Relaxed structures: F-43m SiC(110) on I4/mmm CaO2(001)

5 cells of SiC(110) on 6 of CaO2(001), with [1-11] along [120]; the film is strained by +0.9% and −4.8% in the plane and −0.1% along its normal. The learned potential PET-MAD placed the film on the substrate, for up to three pairs of terminations. DFT then relaxed up to 6 Å on each side of the interface, with the rest of the substrate held and the rest of the film rigid, and the same atoms of each slab alone.

The strained slab of F-43m SiC(110) alone (60 C and 60 Si atoms), relaxed in r2SCAN+rVV10:
120
Lattice="3.2731 6.5462 0 -6.5462 6.5462 0 0 0 30.24" pbc="T T F"
C -2.525 4.093 6.65
C 0.094 5.403 6.65
C -1.87 9.331 6.65
C 2.712 6.712 6.65
C -4.488 8.021 6.65
Si 0.342 1.635 6.906
Si -4.241 4.254 6.907
Si -1.623 5.562 6.906
Si 0.996 6.872 6.906
Si -3.586 9.49 6.906
Si -2.043 3.131 8.144
Si 0.575 4.439 8.144
Si -4.006 7.058 8.144
Si -1.388 8.368 8.144
Si -3.353 12.295 8.144
C -0.242 2.799 8.194
C -4.824 5.419 8.194
C -2.205 6.728 8.194
C 0.413 8.037 8.193
C -4.17 10.655 8.194
C -2.517 4.08 9.734
C 0.102 5.389 9.734
C 2.72 6.698 9.734
C -4.48 8.007 9.734
C -1.862 9.317 9.734
Si 0.255 1.809 9.754
Si -4.327 4.428 9.754
Si -1.709 5.737 9.754
Si 0.909 7.046 9.754
Si -3.673 9.665 9.754
C -0.231 2.78 11.277
Si -2.042 3.128 11.272
Si 0.577 4.437 11.272
C -4.813 5.399 11.277
C -2.194 6.708 11.277
Si -4.005 7.056 11.272
C 0.424 8.017 11.277
Si -1.386 8.366 11.272
C -4.159 10.635 11.277
Si -3.351 12.293 11.272
Si 0.251 1.816 12.814
C -2.52 4.086 12.814
Si -4.331 4.434 12.814
C 0.099 5.395 12.814
Si -1.713 5.744 12.814
C 2.717 6.704 12.814
Si 0.906 7.053 12.814
C -4.484 8.013 12.814
C -1.865 9.323 12.814
Si -3.677 9.671 12.814
C -0.228 2.776 14.351
Si -2.04 3.125 14.351
Si 0.578 4.434 14.351
C -4.811 5.395 14.351
C -2.192 6.704 14.351
Si -4.004 7.053 14.351
C 0.426 8.013 14.351
Si -1.386 8.362 14.351
C -4.156 10.632 14.351
Si -3.349 12.29 14.351
Si 0.251 1.816 15.888
C -2.52 4.086 15.889
Si -4.331 4.434 15.888
C 0.099 5.395 15.889
Si -1.713 5.744 15.888
C 2.717 6.704 15.889
Si 0.906 7.053 15.888
C -4.484 8.013 15.889
C -1.865 9.323 15.889
Si -3.677 9.671 15.888
C -0.228 2.776 17.426
Si -2.04 3.125 17.426
Si 0.578 4.434 17.426
C -4.811 5.395 17.426
C -2.192 6.704 17.426
Si -4.004 7.053 17.426
C 0.426 8.013 17.426
Si -1.386 8.362 17.426
C -4.156 10.632 17.426
Si -3.349 12.29 17.426
Si 0.25 1.819 18.964
C -2.522 4.09 18.956
Si -4.332 4.438 18.964
C 0.097 5.399 18.956
Si -1.714 5.747 18.964
C 2.715 6.708 18.956
Si 0.905 7.056 18.964
C -4.486 8.017 18.956
C -1.867 9.326 18.956
Si -3.678 9.675 18.964
C -0.228 2.774 20.502
Si -2.039 3.124 20.476
Si 0.579 4.433 20.476
C -4.81 5.392 20.502
C -2.192 6.702 20.502
Si -4.003 7.051 20.476
C 0.427 8.011 20.502
Si -1.385 8.361 20.476
C -4.155 10.629 20.502
Si -3.349 12.288 20.476
C -2.533 4.106 22.035
C 0.086 5.415 22.035
C 2.704 6.725 22.035
C -4.497 8.034 22.035
C -1.878 9.343 22.035
Si 0.247 1.819 22.088
Si -4.335 4.438 22.088
Si -1.717 5.747 22.088
Si 0.902 7.056 22.088
Si -3.68 9.675 22.088
Si -1.944 2.928 23.314
Si 0.675 4.237 23.314
Si -3.907 6.855 23.314
Si -1.289 8.165 23.314
Si -3.253 12.092 23.314
C -0.236 2.787 23.579
C -4.819 5.405 23.579
C -2.2 6.715 23.579
C 0.418 8.024 23.579
C -4.164 10.642 23.579
